Relaxed crystal structures

Hf5N4 (R-3m), relaxed in r2SCAN:
{"group": "R-3m", "cell": {"a": 3.191, "c": 39.375}, "sites": [["Hf", "3a", 0, 0, 0], ["Hf", "6c", 0, 0, 0.1997], ["Hf", "6c", 0, 0, 0.401], ["N", "6c", 0, 0, 0.0986], ["N", "6c", 0, 0, 0.3001]]}

Hf6N (P-31c), relaxed in r2SCAN:
{"group": "P-31c", "cell": {"a": 5.559, "c": 10.243}, "sites": [["Hf", "12i", 0.333, -0.007, 0.1218], ["N", "2c", "1/3", "2/3", 0.25]]}
